Relaxed structures from a DFT study of an O vacancy holding one H in amorphous In-Ga oxide (In:Ga = 2:1)

They can include metastable forms and reference structures, such as a clean host or a free molecule. Learned potentials proposed many of the starting structures, and made any amorphous part.

A periodic cell (Ga24HIn48O107, charge +1), relaxed in r2SCAN:
180
Lattice="13.2072 0 0 0 13.2072 0 0 0 13.2072" pbc="T T T"
In 2.748 8.186 0.003
O 12.902 0.806 0.083
Ga 12.608 7.643 0.086
O 4.403 11.941 0.118
Ga 1.5 0.341 0.282
O 4.802 7.683 0.264
O 9.723 11.449 0.33
O 12.946 3.799 0.386
In 5.438 5.683 0.399
O 0.682 8.957 0.374
In 1.649 5.094 0.505
O 3.807 4.218 0.639
Ga 11.387 4.716 0.816
In 11.231 12.842 0.938
O 6.536 9.882 0.982
O 9.931 1.237 1.078
In 7.816 11.526 1.124
In 7.13 2.796 1.436
O 12.052 6.373 1.421
Ga 3.491 11.243 1.483
O 1.763 12.01 1.472
O 2.26 6.855 1.55
O 5.288 1.762 1.711
O 6.793 4.818 1.69
In 0.121 10.555 1.656
O 8.786 7.43 1.785
O 1.779 1.405 1.928
O 3.5 9.454 1.877
In 13.148 2.663 2.301
In 3.416 2.92 2.263
In 5.498 8.848 2.342
O 1.494 4.102 2.392
O 11.196 3.841 2.472
O 11.941 11.714 2.552
O 7.224 12.829 2.654
Ga 9.32 8.86 2.845
O 8.815 10.553 2.816
O 5.743 6.956 3.049
O 11.967 1.196 3.058
In 10.018 1.935 3.102
In 7.749 6.122 3.061
Ga 11.56 6.739 3.108
O 3.96 12.157 3.087
Ga 2.346 0.084 3.18
O 8.124 2.733 3.217
O 0.661 9.341 3.217
In 2.373 8.242 3.254
O 11.091 8.508 3.264
In 5.572 0.573 3.472
O 3.541 1.402 3.907
O 3.713 4.163 3.965
O 10.089 5.936 4.089
O 6.157 9.902 4.055
In 1.5 5.182 4.193
O 12.806 6.174 4.32
In 8.182 11.873 4.295
O 8.436 8.056 4.394
O 1.082 12.79 4.402
In 12.063 12.771 4.389
O 9.753 0.071 4.47
In 4.854 5.857 4.569
O 2.901 6.734 4.594
O 0.069 3.436 4.691
In 12.509 9.267 4.733
O 3.298 9.544 4.735
In 11.397 4.387 4.907
O 7.034 5.252 4.882
O 5.966 2.088 4.993
In 4.689 11.108 4.982
O 9.977 2.881 5.247
O 6.342 12.64 5.241
In 7.808 3.195 5.271
Ga 9.816 7.271 5.39
Ga 7.105 9.038 5.389
O 11.619 10.966 5.386
In 4.004 2.797 5.57
O 0.836 8.345 5.912
O 8.303 10.397 5.962
O 11.224 8.186 6.09
In 1.83 0.168 6.208
O 3.742 12.622 6.194
O 12.054 0.552 6.302
O 6.303 7.621 6.266
Ga 2.486 9.059 6.267
In 9.96 0.834 6.445
O 2.16 2.21 6.417
Ga 0.735 3.334 6.418
O 1.34 5.114 6.416
Ga 6.212 0.857 6.535
O 4.477 4.864 6.451
Ga 7.252 5.984 6.724
O 8.988 6.567 6.846
O 7.963 1.505 6.856
O 11.679 5.273 6.923
O 5.499 10.329 6.886
In 12.931 6.978 7
In 10.489 10.38 7.006
O 7.524 4.098 7.22
O 4.957 2.111 7.407
In 2.902 6.017 7.424
O 2.168 10.512 7.367
O 3.571 8.048 7.508
O 9.481 12.161 7.674
O 12.875 2.952 7.841
In 7.433 11.318 7.784
In 4.085 11.559 7.963
O 12.383 10.172 8.119
O 5.98 12.879 8.074
O 1.023 12.985 8.056
In 5.465 4.158 8.242
In 5.591 8.453 8.237
Ga 0.65 11.202 8.344
In 12.482 0.977 8.355
O 10.32 1.581 8.46
Ga 11.863 4.327 8.526
O 6.46 6.131 8.452
O 1.346 7.118 8.529
O 10.021 9.005 8.537
In 9.944 6.798 8.635
In 8.547 2.803 8.683
O 7.319 9.445 8.694
O 11.939 7.24 8.948
O 3.81 5.255 9.106
O 10.137 4.549 9.23
In 2.452 8.851 9.324
H 3.284 12.993 9.283
In 5.104 1.203 9.363
O 4.185 10.085 9.44
O 6.479 2.787 9.524
Ga 11.728 9.156 9.559
O 12.005 12.668 9.712
In 9.878 13.037 9.806
O 1.452 10.583 9.861
O 12.826 4.77 10.032
O 8.215 11.772 10.029
O 3.602 2.394 10.223
In 8.715 9.512 10.192
In 0.41 6.68 10.393
O 8.972 7.15 10.426
O 5.448 7.647 10.376
O 0.237 1.625 10.471
In 7.077 6.205 10.491
Ga 4.068 6.368 10.549
In 2.23 0.87 10.582
O 8.561 1.588 10.615
O 10.664 10.236 10.731
O 8.065 4.377 10.789
O 12.985 8.669 10.885
O 5.28 12.966 10.898
O 2.607 7.411 11.003
Ga 9.888 4.448 11.159
Ga 7.203 2.769 11.349
In 4.215 11.06 11.347
Ga 6.967 12.126 11.304
Ga 12.55 0.166 11.434
O 6.183 10.444 11.363
In 13.159 3.384 11.551
O 4.884 5.089 11.592
O 10.916 3.045 11.736
O 1.146 12.583 11.707
O 10.68 0.238 11.802
In 0.703 10.397 11.775
Ga 3.814 3.437 11.875
O 1.996 4.014 11.911
O 5.563 2.552 12.232
O 8.521 9.198 12.245
O 2.734 10.029 12.285
O 0.351 6.325 12.446
In 6.401 8.713 12.441
Ga 9.726 1.72 12.455
O 2.96 1.18 12.63
O 7.162 6.685 12.569
Ga 10.619 10.205 12.569
O 10.27 5.456 12.699
O 8.227 2.77 12.938
In 9.211 7.29 12.88
O 7.134 12.975 12.903
In 5.096 0.654 13.015
O 12.314 11.119 12.969
O 10.982 8.465 13.161

A periodic cell (Ga24HIn48O107, charge +1), relaxed in HSE06:
180
Lattice="13.2072 0 0 0 13.2072 0 0 0 13.2072" pbc="T T T"
O 12.878 0.778 0.121
Ga 12.619 7.644 0.072
O 4.411 11.928 0.135
O 4.809 7.685 0.24
Ga 1.475 0.308 0.295
O 9.71 11.419 0.343
O 12.967 3.806 0.363
In 5.439 5.692 0.38
O 0.687 8.956 0.375
In 1.668 5.099 0.51
O 3.831 4.212 0.649
Ga 11.412 4.73 0.796
In 11.223 12.778 0.939
O 6.577 9.839 1.01
In 7.806 11.513 1.137
O 10.002 1.218 1.167
In 7.129 2.802 1.424
O 12.064 6.38 1.413
O 2.272 6.868 1.508
Ga 3.486 11.246 1.496
O 1.753 11.987 1.475
O 6.816 4.826 1.643
O 5.301 1.757 1.699
In 0.12 10.536 1.666
O 8.781 7.426 1.8
O 1.777 1.393 1.929
O 3.515 9.453 1.881
In 13.143 2.653 2.264
In 3.412 2.91 2.252
O 11.218 3.838 2.433
O 1.492 4.091 2.388
In 5.496 8.848 2.357
O 11.979 11.736 2.563
O 7.2 12.802 2.659
O 8.804 10.546 2.836
Ga 9.319 8.857 2.862
In 7.726 6.126 3.046
O 5.731 6.95 3.044
Ga 11.564 6.732 3.1
O 3.944 12.155 3.098
Ga 2.341 0.089 3.195
O 12.002 1.25 3.163
In 10.048 1.953 3.15
O 8.137 2.734 3.189
In 2.366 8.242 3.232
O 0.649 9.32 3.223
O 11.088 8.498 3.27
In 5.564 0.567 3.46
O 3.549 1.401 3.892
O 3.72 4.138 3.952
O 10.112 5.928 4.091
O 6.132 9.876 4.074
In 1.478 5.169 4.193
O 12.812 6.171 4.303
In 8.176 11.886 4.293
O 8.451 8.057 4.411
O 1.095 12.803 4.43
In 12.077 12.771 4.403
O 9.74 0.074 4.472
In 4.829 5.828 4.533
O 2.889 6.712 4.524
O 0.077 3.47 4.734
In 12.504 9.249 4.743
O 3.289 9.534 4.734
In 11.411 4.397 4.927
O 7.025 5.266 4.863
O 5.961 2.088 4.972
In 4.679 11.097 4.992
O 9.968 2.907 5.228
In 7.797 3.194 5.232
O 6.314 12.642 5.225
Ga 9.832 7.257 5.388
Ga 7.127 9.051 5.395
O 11.623 10.953 5.387
In 4.004 2.792 5.555
O 0.833 8.348 5.932
O 8.286 10.432 5.96
O 11.246 8.157 6.086
In 1.846 0.182 6.225
O 3.729 12.599 6.21
O 12.014 0.531 6.304
O 6.362 7.65 6.316
Ga 2.49 9.05 6.268
In 9.939 0.83 6.433
O 2.164 2.216 6.404
O 4.468 4.878 6.43
O 1.368 5.127 6.427
Ga 6.195 0.855 6.517
Ga 0.75 3.356 6.451
Ga 7.272 5.985 6.716
O 7.946 1.498 6.813
O 9.018 6.534 6.843
O 11.722 5.262 6.936
O 5.488 10.338 6.897
In 12.936 6.984 7.016
In 10.5 10.435 7.026
O 7.526 4.082 7.171
O 4.949 2.107 7.388
In 2.906 6.024 7.44
O 2.188 10.493 7.38
O 3.58 8.044 7.509
O 9.458 12.184 7.675
In 7.435 11.338 7.789
O 12.893 2.943 7.868
In 4.099 11.56 7.973
O 0.982 12.969 8.032
O 12.369 10.215 8.14
O 5.974 12.889 8.071
In 5.457 4.171 8.205
In 5.606 8.474 8.23
In 12.449 0.969 8.326
Ga 0.678 11.18 8.325
O 10.309 1.627 8.404
O 6.488 6.081 8.444
Ga 11.863 4.318 8.539
O 1.353 7.135 8.541
O 10.024 9.027 8.513
In 8.496 2.78 8.611
In 9.953 6.815 8.629
O 7.305 9.493 8.718
O 11.94 7.263 8.943
O 3.811 5.247 9.097
O 10.153 4.58 9.253
In 2.474 8.857 9.331
H 3.247 12.997 9.303
In 5.103 1.221 9.363
O 6.424 2.842 9.508
O 4.174 10.111 9.456
Ga 11.731 9.166 9.559
O 11.921 12.764 9.738
In 9.818 13.136 9.822
O 1.423 10.551 9.859
O 12.853 4.787 10.021
O 8.229 11.781 10.05
In 8.729 9.517 10.18
O 3.594 2.366 10.251
O 5.459 7.628 10.317
O 8.479 1.596 10.432
In 0.408 6.704 10.389
O 8.954 7.169 10.385
O 0.252 1.647 10.518
In 7.091 6.202 10.473
Ga 4.079 6.37 10.528
In 2.22 0.856 10.62
O 10.665 10.207 10.74
O 8.056 4.383 10.85
O 12.971 8.667 10.901
O 5.277 12.957 10.885
O 2.63 7.422 10.992
Ga 9.881 4.443 11.156
Ga 7.218 2.744 11.314
Ga 6.958 12.108 11.301
Ga 12.517 0.216 11.445
O 6.17 10.43 11.391
In 4.217 11.059 11.366
In 0.003 3.428 11.536
O 4.879 5.103 11.593
O 1.081 12.577 11.703
O 10.638 0.283 11.84
O 10.921 3.066 11.773
In 0.686 10.4 11.779
Ga 3.845 3.452 11.86
O 2.03 4.02 11.931
O 5.576 2.533 12.214
O 8.539 9.182 12.23
O 2.72 10.037 12.274
O 0.359 6.322 12.433
O 7.166 6.701 12.547
In 6.427 8.715 12.46
O 2.946 1.108 12.643
Ga 9.829 1.764 12.607
Ga 10.597 10.171 12.572
O 10.262 5.457 12.697
O 8.221 2.64 12.921
In 9.208 7.281 12.894
O 7.109 12.933 12.908
In 5.097 0.642 13.007
O 12.295 11.078 12.996
In 2.762 8.198 13.189
O 10.979 8.439 13.161

A periodic cell (Ga24HIn48O107, charge -1), relaxed in r2SCAN:
180
Lattice="13.2072 0 0 0 13.2072 0 0 0 13.2072" pbc="T T T"
Ga 12.606 7.605 0.032
O 4.796 7.71 0.197
O 4.479 11.899 0.174
O 12.975 0.945 0.334
O 12.96 3.84 0.285
O 0.676 8.913 0.348
O 9.681 11.422 0.266
Ga 1.506 0.287 0.357
In 1.651 5.068 0.461
In 5.461 5.74 0.469
O 3.785 4.181 0.65
Ga 11.382 4.711 0.795
O 6.613 9.77 0.92
In 11.246 12.762 0.864
O 9.968 1.161 1.087
In 7.786 11.474 1.091
In 7.112 2.769 1.358
O 12.072 6.35 1.385
O 2.279 6.82 1.487
Ga 3.451 11.213 1.46
O 1.727 11.934 1.467
In 0.087 10.504 1.649
O 5.255 1.75 1.74
O 6.817 4.778 1.657
O 8.825 7.353 1.725
O 3.486 9.423 1.862
O 1.904 1.329 1.975
In 13.131 2.481 2.032
In 3.407 2.886 2.345
O 1.449 4.004 2.321
In 5.488 8.807 2.25
O 11.214 3.776 2.385
O 11.969 11.746 2.538
O 7.156 12.732 2.639
Ga 9.324 8.8 2.78
O 8.839 10.502 2.756
O 5.701 6.876 2.873
In 7.759 6.088 3.022
In 10.025 1.88 3.095
O 8.101 2.618 3.144
Ga 11.58 6.711 3.081
O 3.947 12.114 3.074
O 12.004 1.267 3.21
In 2.351 8.192 3.215
O 11.108 8.486 3.186
O 0.656 9.304 3.189
Ga 2.399 0.058 3.271
In 5.577 0.576 3.493
O 3.567 1.353 4.049
O 3.68 4.161 3.985
O 6.168 9.829 3.969
O 10.133 5.887 4.07
In 1.51 5.104 4.154
In 8.179 11.801 4.244
O 12.853 6.173 4.26
O 8.438 7.994 4.311
O 9.719 0.01 4.431
In 12.098 12.763 4.396
In 4.877 5.917 4.549
O 2.881 6.707 4.529
O 1.114 12.805 4.48
In 12.496 9.217 4.697
O 3.284 9.498 4.695
O 0.145 3.478 4.795
O 7.025 5.199 4.782
In 11.441 4.316 4.872
In 4.707 11.024 4.905
O 5.984 2.094 4.984
O 9.987 2.832 5.168
In 7.818 3.175 5.183
O 6.329 12.572 5.21
Ga 7.087 8.953 5.327
O 11.638 10.935 5.339
Ga 9.792 7.205 5.373
In 4.144 2.949 5.718
O 0.83 8.358 5.886
O 8.309 10.307 5.894
O 11.202 8.162 6.045
O 6.21 7.499 6.065
In 2.014 0.302 6.202
Ga 2.498 9.019 6.237
O 3.728 12.414 6.177
O 11.919 0.501 6.29
In 9.866 0.774 6.417
O 4.594 4.972 6.41
Ga 6.18 0.754 6.502
O 2.222 2.33 6.461
Ga 0.798 3.455 6.524
O 1.347 5.255 6.456
Ga 7.141 5.854 6.736
O 7.907 1.445 6.788
O 8.862 6.681 6.821
O 5.56 10.192 6.792
O 11.658 5.296 6.872
In 10.502 10.337 6.948
In 12.976 6.959 6.98
O 7.808 4.138 7.057
O 4.791 1.706 7.311
In 3.06 6.034 7.378
O 2.202 10.393 7.442
O 3.626 8.06 7.482
O 9.476 12.101 7.623
In 7.474 11.248 7.723
O 12.753 2.943 7.771
In 4.206 11.431 7.917
O 0.993 12.971 7.923
O 12.386 10.173 8.091
O 6.005 12.72 8.082
In 12.446 0.961 8.239
In 5.686 8.309 8.155
Ga 0.67 11.195 8.282
O 6.557 6.349 8.433
O 10.183 1.577 8.479
In 8.464 2.868 8.518
Ga 11.839 4.372 8.481
O 1.356 7.225 8.522
O 10.017 9.004 8.514
In 9.879 6.801 8.59
O 7.305 9.436 8.692
O 11.912 7.22 8.917
O 10.171 4.604 9.228
In 5.159 1.226 9.285
O 3.592 5.451 9.272
In 2.456 8.916 9.278
In 2.302 3.755 9.374
H 3.178 12.989 9.383
Ga 11.72 9.149 9.522
O 4.188 10.115 9.492
O 6.73 2.444 9.575
O 11.97 12.723 9.633
In 9.863 13.046 9.828
O 12.946 4.747 9.936
O 1.401 10.64 9.87
O 8.25 11.74 10.022
In 8.716 9.515 10.162
In 0.413 6.73 10.34
O 3.714 2.397 10.364
In 7.037 6.078 10.435
O 8.947 7.096 10.419
O 5.496 7.69 10.442
O 0.336 1.607 10.485
In 2.309 0.747 10.664
O 8.086 4.26 10.7
Ga 4.08 6.502 10.668
O 10.678 10.245 10.701
O 12.948 8.672 10.878
O 5.284 13.013 10.896
O 8.627 1.23 10.985
Ga 9.88 4.401 11.123
O 2.599 7.549 11.065
Ga 12.592 0.163 11.322
Ga 7.016 12.216 11.277
Ga 7.315 2.614 11.354
O 6.248 10.508 11.383
In 4.272 11.068 11.383
In 13.077 3.364 11.503
O 10.922 2.971 11.641
O 2.068 4.008 11.748
O 4.897 5.15 11.655
In 0.682 10.376 11.78
O 1.03 12.579 11.804
O 10.871 0.175 11.901
Ga 3.971 3.482 12.015
O 8.566 9.17 12.205
O 5.679 2.56 12.347
In 6.424 8.679 12.328
O 0.354 6.293 12.377
O 2.722 10.139 12.355
Ga 9.753 1.644 12.488
O 7.169 6.638 12.527
Ga 10.562 10.14 12.537
O 10.305 5.413 12.638
O 2.97 1.068 12.659
In 9.205 7.229 12.797
O 7.109 12.972 12.939
O 8.341 2.864 12.953
O 12.28 11.032 13.001
In 5.107 0.628 13.05
O 10.973 8.406 13.113
In 2.74 8.221 13.189

A periodic cell (Ga24HIn48O107, charge -1), relaxed in HSE06:
180
Lattice="13.2072 0 0 0 13.2072 0 0 0 13.2072" pbc="T T T"
Ga 12.609 7.609 0.037
O 4.801 7.703 0.195
O 4.454 11.91 0.177
O 12.974 3.855 0.27
O 9.681 11.396 0.279
Ga 1.499 0.281 0.371
O 12.977 0.944 0.383
In 5.461 5.738 0.432
O 0.671 8.92 0.359
In 1.653 5.064 0.465
O 3.786 4.169 0.656
Ga 11.384 4.712 0.764
O 6.619 9.752 0.913
In 11.239 12.75 0.853
O 9.981 1.154 1.105
In 7.783 11.455 1.089
In 7.101 2.797 1.374
O 12.058 6.349 1.375
O 2.274 6.828 1.455
Ga 3.444 11.215 1.471
O 1.722 11.923 1.461
O 5.271 1.747 1.735
O 6.783 4.799 1.659
O 8.818 7.345 1.731
In 0.089 10.508 1.657
O 3.491 9.422 1.862
O 1.915 1.321 1.985
In 13.113 2.476 2.013
In 5.483 8.81 2.239
In 3.401 2.875 2.336
O 11.213 3.759 2.332
O 1.439 3.991 2.322
O 11.985 11.771 2.528
O 7.131 12.696 2.634
Ga 9.339 8.787 2.784
O 8.821 10.478 2.761
O 5.697 6.905 2.912
In 7.721 6.114 3.015
In 10.037 1.902 3.093
O 8.106 2.619 3.137
Ga 11.6 6.687 3.082
O 3.932 12.104 3.084
In 2.343 8.193 3.2
O 11.112 8.46 3.199
O 0.654 9.306 3.194
Ga 2.404 0.066 3.285
O 12.011 1.305 3.259
In 5.579 0.572 3.486
O 3.59 1.345 4.036
O 3.678 4.132 3.975
O 6.143 9.813 3.966
O 10.182 5.87 4.095
In 1.499 5.088 4.156
O 12.889 6.187 4.245
In 8.173 11.801 4.228
O 8.46 7.978 4.313
O 9.696 0.011 4.422
In 12.099 12.769 4.388
In 4.851 5.878 4.519
O 2.874 6.684 4.464
O 1.117 12.827 4.493
In 12.503 9.2 4.702
O 3.279 9.483 4.701
O 7.024 5.205 4.766
O 0.142 3.512 4.856
In 11.445 4.312 4.93
In 4.697 11.011 4.906
O 5.981 2.092 4.977
O 9.975 2.847 5.158
In 7.809 3.176 5.163
O 6.31 12.57 5.196
Ga 7.102 8.951 5.295
O 11.652 10.925 5.327
Ga 9.822 7.199 5.37
In 4.144 2.936 5.711
O 0.833 8.361 5.906
O 8.29 10.317 5.867
O 11.223 8.158 6.047
O 6.263 7.514 6.085
In 2.022 0.295 6.213
Ga 2.508 9.007 6.248
O 3.713 12.389 6.191
O 11.865 0.478 6.281
In 9.828 0.754 6.403
O 2.222 2.319 6.423
O 4.569 4.968 6.38
Ga 6.169 0.745 6.492
O 1.372 5.274 6.474
Ga 0.826 3.475 6.575
Ga 7.175 5.864 6.722
O 7.889 1.445 6.764
O 8.909 6.647 6.819
O 5.552 10.186 6.791
O 11.697 5.3 6.895
O 7.794 4.13 7.033
In 13.002 6.963 6.998
In 10.526 10.367 6.951
O 4.794 1.7 7.314
In 3.079 6.028 7.397
O 3.643 8.048 7.489
O 2.215 10.374 7.456
O 9.449 12.09 7.602
In 7.469 11.237 7.695
O 12.744 2.932 7.785
In 4.229 11.414 7.915
O 0.958 12.959 7.894
In 5.719 8.29 8.126
O 12.379 10.211 8.106
O 6.008 12.709 8.069
In 12.416 0.949 8.197
Ga 0.694 11.183 8.276
O 6.58 6.342 8.419
O 10.131 1.578 8.456
In 8.431 2.857 8.481
Ga 11.841 4.369 8.498
O 1.367 7.242 8.547
O 10.021 9.026 8.497
In 9.904 6.819 8.585
O 7.289 9.462 8.708
O 11.922 7.25 8.908
O 10.172 4.614 9.228
In 5.157 1.224 9.288
O 3.616 5.446 9.273
In 2.469 8.923 9.293
In 2.333 3.739 9.352
H 3.135 13.018 9.411
Ga 11.727 9.163 9.52
O 4.158 10.154 9.511
O 6.754 2.4 9.584
O 11.92 12.794 9.637
O 1.383 10.626 9.874
In 9.832 13.095 9.851
O 12.916 4.78 9.955
O 8.26 11.754 10.043
In 8.729 9.526 10.147
In 0.409 6.748 10.345
O 3.724 2.395 10.376
In 7.069 6.095 10.414
O 8.957 7.105 10.391
O 5.517 7.674 10.428
O 0.349 1.627 10.529
In 2.303 0.77 10.699
O 8.078 4.265 10.706
Ga 4.096 6.501 10.661
O 10.678 10.229 10.705
O 12.947 8.68 10.883
O 5.275 13.003 10.886
O 8.66 1.264 11.017
Ga 9.878 4.402 11.112
O 2.63 7.559 11.063
Ga 12.586 0.19 11.316
Ga 6.991 12.181 11.274
Ga 7.325 2.617 11.365
O 6.212 10.491 11.394
In 4.253 11.078 11.398
In 13.098 3.397 11.495
O 10.931 2.998 11.669
O 4.885 5.149 11.662
O 2.075 4.011 11.763
In 0.677 10.38 11.787
O 1.002 12.587 11.811
O 10.885 0.191 11.933
Ga 3.97 3.483 12.019
O 8.553 9.152 12.176
O 5.678 2.547 12.338
In 6.425 8.67 12.32
O 0.368 6.312 12.375
O 2.711 10.133 12.351
Ga 9.77 1.671 12.52
O 7.175 6.638 12.508
Ga 10.571 10.132 12.537
O 10.292 5.424 12.623
O 2.968 1.052 12.674
In 9.202 7.232 12.8
O 7.091 12.934 12.931
In 5.115 0.625 13.048
O 8.328 2.863 12.979
O 12.278 11.016 13.012
O 10.968 8.398 13.107
In 2.739 8.222 13.177

A periodic cell (Ga24In48O108), relaxed in r2SCAN:
180
Lattice="13.2072 0 0 0 13.2072 0 0 0 13.2072" pbc="T T T"
Ga 1.581 0.591 0.086
In 2.769 8.239 0.098
O 4.62 12.146 0.131
O 4.833 7.795 0.233
Ga 12.702 7.67 0.345
O 12.729 3.741 0.437
O 12.968 0.92 0.516
O 0.749 9.009 0.524
O 10.004 11.191 0.522
In 1.294 5.189 0.627
In 5.915 6.072 0.651
In 11.34 12.752 0.74
O 6.695 9.77 0.84
Ga 11.174 4.73 0.855
O 9.824 0.953 0.958
O 4.846 4.187 1.135
In 8.03 11.307 1.105
O 7.613 4.994 1.231
Ga 3.619 11.288 1.377
In 6.87 3.129 1.49
O 12.158 6.262 1.544
O 1.906 12.078 1.53
O 5.283 1.637 1.646
O 2.225 6.843 1.573
O 2.148 1.438 1.654
O 9.185 7.447 1.668
In 0.242 10.712 1.764
O 3.516 9.5 1.906
In 0.17 2.415 2.048
In 5.509 8.859 2.216
O 10.371 3.936 2.291
O 1.632 3.98 2.323
In 3.59 2.877 2.441
O 12.087 12.036 2.55
O 7.197 12.559 2.564
O 6.033 6.909 2.7
Ga 9.68 8.793 2.819
In 9.685 1.72 2.851
In 8.134 6.129 2.911
O 8.906 10.377 2.852
O 7.703 2.241 3.114
O 4.112 12.096 3.057
Ga 2.459 13.205 3.068
O 11.471 8.616 3.191
O 11.857 1.803 3.289
Ga 12.043 6.852 3.287
In 5.691 0.544 3.432
In 2.244 8.279 3.377
O 0.858 9.799 3.451
O 3.54 1.3 3.938
O 3.815 4.193 4.037
O 0.49 6.836 3.996
O 6.218 9.724 3.973
In 1.861 5.235 4.117
In 11.284 3.837 4.23
In 8.208 11.736 4.249
O 9.704 0.036 4.255
O 7.077 5.046 4.312
O 10.753 5.915 4.289
O 8.795 7.839 4.319
O 1.095 13.175 4.326
O 3.248 6.801 4.417
In 12.118 13.003 4.359
In 5.143 5.984 4.567
O 0.066 3.946 4.672
O 3.369 9.5 4.824
In 12.647 9.479 4.897
In 4.768 11.001 4.901
O 5.822 2.063 5.003
O 9.678 2.823 4.963
In 7.588 3.204 5.09
Ga 7.306 8.785 5.138
O 6.354 12.558 5.203
Ga 10.094 7.145 5.547
O 11.687 11.193 5.469
In 4.144 3.054 5.84
O 8.274 10.218 5.797
O 6.425 7.335 5.86
In 2.211 0.486 6.046
O 1.034 8.575 6.011
O 11.771 0.912 6.085
O 11.562 8.079 6.05
In 9.686 1.013 6.158
O 2.125 2.524 6.213
O 3.586 12.224 6.154
Ga 0.7 3.617 6.364
O 1.526 5.307 6.442
Ga 2.713 9.097 6.433
Ga 6.066 0.713 6.535
O 4.645 4.998 6.488
O 7.721 1.601 6.749
In 0.116 6.974 6.848
O 7.754 4.34 6.917
O 5.416 10.162 6.891
Ga 7.319 6.109 6.968
O 9.091 6.773 7.01
O 4.526 1.507 7.236
O 9.108 12.329 7.201
In 10.71 10.875 7.264
In 7.31 11.123 7.483
O 11.86 5.747 7.59
O 3.667 7.946 7.621
In 3.184 5.879 7.673
O 0.944 13.147 7.708
O 12.87 3.108 7.771
O 2.235 10.349 7.828
In 12.291 1.105 8.045
O 12.629 10.195 8.001
In 4.171 11.493 8.026
O 6.056 12.719 8.067
O 9.979 1.895 8.215
Ga 0.755 11.389 8.235
In 8.16 3.011 8.398
O 6.441 6.455 8.515
In 5.558 8.485 8.468
O 1.392 7.093 8.607
O 10.313 9.226 8.552
O 7.394 9.347 8.555
In 10.295 6.795 8.739
Ga 12.166 4.425 8.838
O 11.224 12.551 8.775
In 9.291 0.134 9.156
In 4.766 1.22 9.341
O 6.366 2.583 9.374
O 2.836 2.121 9.516
In 2.486 8.805 9.456
O 10.486 4.647 9.563
O 3.389 5.162 9.62
Ga 12.08 9.314 9.566
O 4.199 9.966 9.578
O 3.442 12.669 9.596
O 8.408 11.611 9.841
O 11.878 7.508 9.89
In 8.825 9.43 9.984
O 12.763 1.154 10.105
O 0.484 11.847 10.08
In 1.655 0.53 10.185
O 0.228 4.623 10.171
O 8.947 7.168 10.31
In 2.05 3.675 10.54
In 7.076 6.151 10.482
In 0.525 6.759 10.503
O 5.403 7.643 10.522
O 0.643 9.153 10.462
Ga 11.895 12.41 10.512
O 8.386 1.258 10.687
O 8.016 4.199 10.687
O 11.286 10.575 10.752
Ga 4.081 6.347 10.87
O 5.695 0.005 10.964
Ga 6.976 2.605 11.119
Ga 7.186 12.092 11.096
Ga 9.814 4.298 11.241
O 2.629 7.41 11.233
O 6.159 10.584 11.239
In 4.199 11.49 11.291
O 10.917 0.125 11.801
O 5.11 2.371 11.848
O 5.319 5.28 11.804
O 1.336 2.048 11.923
In 1.016 10.685 11.885
In 12.386 2.12 12
O 10.407 2.762 12.032
O 8.913 9.411 12.023
O 2.092 12.651 12
In 6.27 8.836 12.225
Ga 9.212 1.188 12.416
O 2.696 4.512 12.374
O 2.966 10.115 12.352
O 0.288 6.42 12.496
O 7.315 7.009 12.474
Ga 10.715 10.143 12.467
Ga 4.391 3.853 12.57
O 10.256 5.455 12.624
In 9.352 7.382 12.704
O 7.73 12.746 12.75
O 7.534 2.225 12.908
O 11.191 8.423 12.948
O 12.581 11.192 13.036
In 5.821 0.614 13.064
